Relaxed point defects in LaP7 (P21/c)

Each is one defect in a periodic cell, named by the atoms that it adds and removes. Nearby atoms may have rearranged, and its site needn't be the most stable one. Unless it was free, the lattice is the bulk crystal's, which may come from another functional.

Ga in place of one P atom (GaLa8P55), loosely relaxed in r2SCAN:
64
Lattice="-6.5839 0 7.9767 -7.5111 0 -7.9753 0 -11.7608 0" pbc="T T T"
P -6.83 -1.201 -6.502
La -8.109 -9.976 -6.291
P -6.558 -7.199 -6.052
P -7.149 -3.319 -5.989
P -8.063 -6.34 -4.664
P -5.535 -9.867 -4.408
P -5.836 -3.723 -4.226
P -9.613 -11.682 -4.07
P -4.857 -0.121 -4.043
P -8.809 -8.192 -3.748
P -9.045 -1.998 -3.713
P -6.633 -5.498 -3.236
P -3.05 -4.691 -2.574
P -10.127 -4.69 -2.523
La -4.404 -7.662 -2.257
La -11.515 -7.529 -2.247
P -2.779 -10.415 -2.093
P -10.46 -2.553 -2.095
P -7.462 -8.467 -1.995
P -3.363 -2.57 -2.019
Ga -9.413 -11.119 -1.879
P -8.077 -4.535 -1.858
La -6.377 -1.769 -1.75
P -7.339 -10.537 -1.304
P -11.401 -11.274 -0.689
P -4.21 -11.349 -0.7
P -8.851 -7.803 -0.406
P -1.768 -7.772 -0.41
P -9.154 -2.018 -0.365
P -2.044 -2.228 -0.257
P -8.171 -5.779 -0.064
P -1.108 -5.744 -0.081
P -13.035 -5.992 0.102
P -5.99 -6.021 0.075
P -12.049 -9.39 0.198
P -4.963 -9.552 0.306
P -12.35 -3.968 0.395
P -5.315 -3.991 0.383
P -2.796 -0.424 0.721
P -10.011 -0.347 0.764
P -6.342 -1.167 1.43
La -7.631 -9.975 1.722
P -6.059 -7.22 1.895
P -3.614 -9.16 2.037
P -10.741 -9.144 1.987
P -6.681 -3.274 1.97
P -11.367 -1.374 2.15
P -4.279 -1.323 2.078
La -2.695 -4.107 2.242
La -9.735 -4.095 2.264
P -11.086 -7.041 2.584
P -4.007 -7.044 2.56
P -7.53 -6.285 3.26
P -4.955 -9.862 3.639
P -5.362 -3.634 3.752
P -4.287 -0.134 3.907
P -9.266 -11.604 4.058
P -8.311 -8.077 4.198
P -8.583 -1.865 4.369
P -6.121 -5.435 4.695
P -6.986 -8.451 5.964
P -7.587 -4.533 6.084
La -5.973 -1.741 6.244
P -7.285 -10.567 6.485

Ga in place of one P atom (GaLa8P55, charge -1, atomic moments summing to 0.5 μB), loosely relaxed in r2SCAN:
64
Lattice="-6.5839 0 7.9767 -7.5111 0 -7.9753 0 -11.7608 0" pbc="T T T"
P -6.867 -0.944 -6.638
La -8.118 -9.937 -6.267
P -6.517 -7.197 -6.083
Ga -7.023 -3.228 -5.973
P -7.95 -6.234 -4.702
P -5.528 -9.87 -4.376
P -4.881 -0.148 -4.076
P -5.687 -3.693 -4.017
P -9.717 -11.625 -3.929
P -8.747 -8.05 -3.774
P -9.024 -1.887 -3.615
P -6.512 -5.497 -3.206
P -10.065 -4.703 -2.595
P -3.03 -4.696 -2.561
La -11.43 -7.662 -2.271
La -4.392 -7.669 -2.257
P -9.825 -10.419 -2.111
P -2.793 -10.435 -2.111
P -7.442 -8.459 -1.993
P -10.401 -2.588 -2.023
P -3.37 -2.588 -1.984
P -8.027 -4.559 -1.888
La -6.423 -1.793 -1.725
P -7.76 -10.574 -1.467
P -4.233 -11.367 -0.727
P -11.285 -11.331 -0.735
P -8.823 -7.783 -0.403
P -1.767 -7.767 -0.414
P -9.097 -2.207 -0.247
P -2.037 -2.242 -0.221
P -8.162 -5.755 -0.067
P -1.054 -5.755 -0.065
P -12.976 -6.042 0.042
P -5.991 -6.022 0.084
P -5.012 -9.566 0.238
P -12.04 -9.51 0.213
P -12.198 -4.067 0.272
P -5.309 -3.998 0.409
P -9.886 -0.41 0.714
P -2.816 -0.428 0.721
P -6.351 -1.187 1.459
La -7.691 -9.997 1.716
P -6.083 -7.226 1.901
P -10.745 -9.189 2.001
P -3.697 -9.204 2
P -6.678 -3.295 2.003
P -11.446 -1.288 2.038
P -4.28 -1.349 2.091
La -9.764 -4.107 2.263
La -2.702 -4.128 2.262
P -4.022 -7.085 2.538
P -11.049 -7.072 2.564
P -7.546 -6.292 3.273
P -5.071 -9.901 3.586
P -5.353 -3.675 3.775
P -4.38 -0.159 3.915
P -9.288 -11.64 4.048
P -8.31 -8.104 4.197
P -8.598 -1.891 4.39
P -6.116 -5.477 4.718
P -6.988 -8.475 5.969
P -7.561 -4.539 6.107
La -5.951 -1.795 6.313
P -7.308 -10.584 6.495

Ga in place of one P atom (GaLa8P55, charge -2), loosely relaxed in r2SCAN:
64
Lattice="-6.5839 0 7.9767 -7.5111 0 -7.9753 0 -11.7608 0" pbc="T T T"
P -6.859 -0.977 -6.628
La -8.098 -9.953 -6.27
P -6.521 -7.187 -6.098
Ga -7.237 -3.307 -5.982
P -7.978 -6.244 -4.725
P -5.521 -9.878 -4.379
P -4.875 -0.159 -4.083
P -5.706 -3.682 -4.043
P -9.717 -11.62 -3.914
P -8.734 -8.063 -3.776
P -9.044 -1.891 -3.618
P -6.511 -5.488 -3.228
P -10.047 -4.706 -2.604
P -3.03 -4.69 -2.563
La -4.386 -7.657 -2.262
La -11.414 -7.65 -2.271
P -9.827 -10.414 -2.093
P -2.789 -10.429 -2.11
P -7.428 -8.466 -1.996
P -10.405 -2.599 -2.015
P -3.374 -2.583 -1.996
P -8.015 -4.56 -1.895
La -6.423 -1.811 -1.746
P -7.752 -10.578 -1.462
P -4.23 -11.365 -0.729
P -11.281 -11.334 -0.718
P -8.813 -7.786 -0.407
P -1.752 -7.76 -0.41
P -9.091 -2.205 -0.246
P -2.043 -2.246 -0.227
P -8.159 -5.755 -0.072
P -12.948 -6.008 0.039
P -1.039 -5.746 -0.049
P -5.99 -6.016 0.089
P -5.003 -9.56 0.234
P -12.032 -9.501 0.21
P -12.196 -4.032 0.302
P -5.312 -3.993 0.409
P -9.879 -0.415 0.73
P -2.814 -0.431 0.72
P -6.348 -1.184 1.456
La -7.681 -10 1.714
P -6.081 -7.223 1.906
P -10.744 -9.183 2.001
P -3.692 -9.203 2
P -6.68 -3.291 2.007
P -11.441 -1.322 2.042
P -4.278 -1.348 2.095
La -2.684 -4.169 2.248
La -9.79 -4.088 2.264
P -4.014 -7.083 2.53
P -11.057 -7.069 2.572
P -7.541 -6.285 3.279
P -5.068 -9.894 3.586
P -5.355 -3.659 3.786
P -4.379 -0.151 3.918
P -9.284 -11.634 4.047
P -8.303 -8.099 4.197
P -8.593 -1.884 4.387
P -6.115 -5.46 4.727
P -6.979 -8.469 5.97
P -7.562 -4.532 6.122
La -5.944 -1.808 6.326
P -7.302 -10.579 6.49

Ga in place of one P atom (GaLa8P55, charge +2), loosely relaxed in r2SCAN:
64
Lattice="-6.5839 0 7.9767 -7.5111 0 -7.9753 0 -11.7608 0" pbc="T T T"
P -6.801 -1.208 -6.513
La -8.151 -9.962 -6.281
P -6.56 -7.194 -6.063
P -7.157 -3.312 -5.956
P -8.058 -6.331 -4.676
P -5.556 -9.897 -4.453
P -5.841 -3.686 -4.204
P -9.654 -11.652 -4.025
P -4.838 -0.12 -4.019
P -8.808 -8.178 -3.743
P -9.082 -1.946 -3.688
P -6.632 -5.488 -3.242
P -10.103 -4.684 -2.597
P -3.059 -4.696 -2.57
La -11.527 -7.516 -2.289
La -4.407 -7.648 -2.249
P -10.545 -2.567 -2.16
P -2.763 -10.442 -2.079
P -7.465 -8.433 -2
P -3.341 -2.575 -1.99
P -8.068 -4.5 -1.872
Ga -9.264 -11.358 -1.759
La -6.274 -1.747 -1.722
P -7.25 -10.493 -1.338
P -4.183 -11.367 -0.675
P -11.442 -11.249 -0.635
P -9.176 -1.822 -0.56
P -8.872 -7.781 -0.419
P -1.779 -7.78 -0.417
P -2.042 -2.257 -0.212
P -8.195 -5.759 -0.076
P -1.106 -5.757 -0.097
P -13.036 -5.992 0.093
P -6.011 -6.016 0.053
P -11.978 -9.364 0.208
P -4.946 -9.561 0.306
P -5.347 -3.983 0.371
P -12.38 -3.949 0.392
P -2.775 -0.436 0.756
P -10.038 -0.318 0.796
P -6.325 -1.17 1.43
La -7.59 -9.975 1.725
P -6.077 -7.224 1.869
P -3.611 -9.16 2.043
P -10.707 -9.131 2.003
P -6.698 -3.275 1.965
P -4.274 -1.302 2.13
La -2.724 -4.202 2.187
P -11.347 -1.381 2.174
La -9.724 -4.156 2.327
P -4.024 -7.048 2.544
P -11.089 -7.038 2.592
P -7.541 -6.304 3.25
P -4.97 -9.828 3.646
P -5.38 -3.647 3.737
P -4.329 -0.101 3.959
P -9.242 -11.613 4.065
P -8.316 -8.097 4.194
P -8.587 -1.888 4.367
P -6.129 -5.453 4.679
P -6.989 -8.451 5.962
P -7.581 -4.546 6.069
La -6.025 -1.764 6.219
P -7.269 -10.567 6.51

Ga in place of one P atom (GaLa8P55, charge +4), loosely relaxed in r2SCAN:
64
Lattice="-6.5839 0 7.9767 -7.5111 0 -7.9753 0 -11.7608 0" pbc="T T T"
P -6.795 -1.206 -6.542
La -8.143 -9.966 -6.326
P -6.566 -7.205 -6.104
P -7.169 -3.307 -5.968
P -8.061 -6.354 -4.712
P -5.559 -9.906 -4.469
P -5.847 -3.701 -4.231
P -4.874 -0.141 -4.008
P -9.517 -11.649 -3.941
P -8.837 -8.177 -3.746
P -9.009 -1.956 -3.611
P -6.65 -5.498 -3.276
P -10.132 -4.669 -2.578
P -3.062 -4.699 -2.596
La -4.415 -7.577 -2.329
La -11.566 -7.518 -2.298
P -2.788 -10.464 -2.079
P -10.511 -2.546 -2.107
P -7.488 -8.317 -2.005
P -3.33 -2.594 -1.984
P -8.087 -4.539 -1.89
La -6.254 -1.896 -1.71
Ga -9.132 -11.334 -1.604
P -6.989 -10.335 -1.294
P -4.163 -11.506 -0.712
P -11.385 -11.252 -0.618
P -9.123 -1.84 -0.498
P -8.868 -7.799 -0.38
P -1.814 -7.776 -0.422
P -2.029 -2.28 -0.202
P -1.127 -5.753 -0.12
P -8.215 -5.745 -0.074
P -4.965 -9.594 0.041
P -6.036 -6.009 0.023
P -13.06 -5.992 0.065
P -11.949 -9.37 0.203
P -5.335 -3.998 0.394
P -12.399 -3.948 0.375
P -2.74 -0.45 0.774
P -10.015 -0.334 0.844
P -6.272 -1.157 1.524
P -6.149 -7.264 1.807
La -7.702 -10.041 1.913
P -3.794 -9.244 1.995
P -10.706 -9.13 2.014
P -6.679 -3.269 1.999
La -2.726 -4.236 2.189
P -11.364 -1.395 2.188
P -4.2 -1.326 2.191
La -9.731 -4.148 2.304
P -4.107 -7.132 2.495
P -11.097 -7.027 2.554
P -7.57 -6.313 3.217
P -4.995 -9.903 3.677
P -5.36 -3.675 3.749
P -4.219 -0.131 4.029
P -9.281 -11.65 4.078
P -8.327 -8.109 4.19
P -8.581 -1.899 4.375
P -6.137 -5.489 4.652
P -7.016 -8.463 5.973
P -7.582 -4.561 6.036
La -6.008 -1.779 6.217
P -7.285 -10.58 6.512

Ga in place of one P atom (GaLa8P55, charge +1, atomic moments summing to 0.5 μB), loosely relaxed in r2SCAN:
64
Lattice="-6.5839 0 7.9767 -7.5111 0 -7.9753 0 -11.7608 0" pbc="T T T"
P -6.816 -1.21 -6.501
La -8.132 -9.966 -6.278
P -6.56 -7.19 -6.048
P -7.149 -3.323 -5.974
P -8.065 -6.332 -4.663
P -5.548 -9.887 -4.426
P -5.836 -3.711 -4.212
P -9.628 -11.682 -4.034
P -4.842 -0.125 -4.032
P -8.81 -8.186 -3.749
P -9.081 -1.999 -3.735
P -6.638 -5.492 -3.229
P -10.115 -4.702 -2.556
P -3.053 -4.698 -2.565
La -11.51 -7.532 -2.273
La -4.412 -7.661 -2.246
P -10.533 -2.571 -2.172
P -2.771 -10.428 -2.086
P -7.471 -8.442 -1.999
P -3.346 -2.575 -2.002
P -8.076 -4.508 -1.859
Ga -9.309 -11.333 -1.777
La -6.3 -1.762 -1.739
P -7.283 -10.501 -1.328
P -4.195 -11.363 -0.687
P -11.434 -11.223 -0.662
P -9.182 -1.816 -0.56
P -8.866 -7.789 -0.41
P -1.768 -7.777 -0.412
P -2.041 -2.245 -0.229
P -8.188 -5.764 -0.065
P -1.098 -5.753 -0.088
P -13.025 -5.994 0.1
P -6.006 -6.017 0.063
P -12.026 -9.348 0.21
P -4.955 -9.562 0.307
P -12.352 -3.96 0.397
P -5.328 -3.988 0.373
P -2.785 -0.431 0.742
P -10.054 -0.31 0.784
P -6.335 -1.163 1.427
La -7.608 -9.971 1.718
P -6.068 -7.224 1.879
P -3.61 -9.164 2.04
P -10.729 -9.129 2
P -6.693 -3.271 1.957
P -4.277 -1.312 2.107
La -2.712 -4.169 2.207
P -11.356 -1.389 2.162
La -9.727 -4.134 2.318
P -4.015 -7.05 2.546
P -11.091 -7.034 2.606
P -7.536 -6.299 3.256
P -4.96 -9.847 3.644
P -5.377 -3.641 3.736
P -4.307 -0.118 3.938
P -9.251 -11.61 4.062
P -8.312 -8.09 4.199
P -8.581 -1.878 4.37
P -6.123 -5.446 4.685
P -6.984 -8.455 5.964
P -7.579 -4.543 6.077
La -6.006 -1.75 6.229
P -7.278 -10.569 6.5

Ga in place of one P atom (GaLa8P55, charge +3, atomic moments summing to 0.5 μB), loosely relaxed in r2SCAN:
64
Lattice="-6.5839 0 7.9767 -7.5111 0 -7.9753 0 -11.7608 0" pbc="T T T"
P -6.8 -1.205 -6.523
La -8.144 -9.956 -6.308
P -6.56 -7.194 -6.083
P -7.166 -3.308 -5.962
P -8.057 -6.337 -4.694
P -5.553 -9.894 -4.463
P -5.848 -3.687 -4.216
P -9.608 -11.648 -3.998
P -4.858 -0.124 -4.016
P -8.828 -8.172 -3.75
P -9.051 -1.945 -3.656
P -6.639 -5.49 -3.259
P -10.115 -4.676 -2.593
P -3.065 -4.69 -2.58
La -4.409 -7.603 -2.285
La -11.547 -7.512 -2.291
P -2.785 -10.434 -2.074
P -10.532 -2.556 -2.14
P -7.468 -8.387 -2.02
P -3.34 -2.576 -1.987
P -8.075 -4.517 -1.882
Ga -9.228 -11.344 -1.709
La -6.266 -1.809 -1.715
P -7.173 -10.438 -1.328
P -4.185 -11.402 -0.674
P -11.424 -11.251 -0.63
P -9.156 -1.821 -0.54
P -8.853 -7.797 -0.41
P -1.794 -7.775 -0.425
P -2.04 -2.258 -0.208
P -8.2 -5.754 -0.076
P -1.114 -5.754 -0.109
P -6.017 -6.002 0.04
P -13.045 -5.99 0.078
P -4.922 -9.525 0.219
P -11.964 -9.362 0.201
P -5.348 -3.974 0.384
P -12.39 -3.947 0.385
P -2.762 -0.435 0.764
P -10.032 -0.321 0.815
P -6.302 -1.158 1.468
La -7.655 -9.996 1.837
P -6.102 -7.231 1.841
P -3.659 -9.182 2.03
P -10.706 -9.124 2.005
P -6.695 -3.265 1.986
La -2.728 -4.231 2.171
P -11.355 -1.385 2.179
P -4.242 -1.314 2.152
La -9.728 -4.146 2.307
P -4.057 -7.075 2.532
P -11.09 -7.027 2.574
P -7.549 -6.302 3.235
P -4.985 -9.86 3.649
P -5.371 -3.653 3.742
P -4.291 -0.112 3.986
P -9.266 -11.621 4.082
P -8.315 -8.097 4.192
P -8.586 -1.883 4.374
P -6.132 -5.46 4.67
P -6.997 -8.457 5.966
P -7.585 -4.548 6.057
La -6.021 -1.775 6.219
P -7.284 -10.571 6.507
